Relaxed crystal structures

MnNi3 (I4/mmm), relaxed in r2SCAN:
{"group": "I4/mmm", "cell": {"a": 3.568, "c": 7.045}, "sites": [["Mn", "2a", 0, 0, 0], ["Ni", "2b", 0, 0, 0.5], ["Ni", "4d", 0, 0.5, 0.25]]}
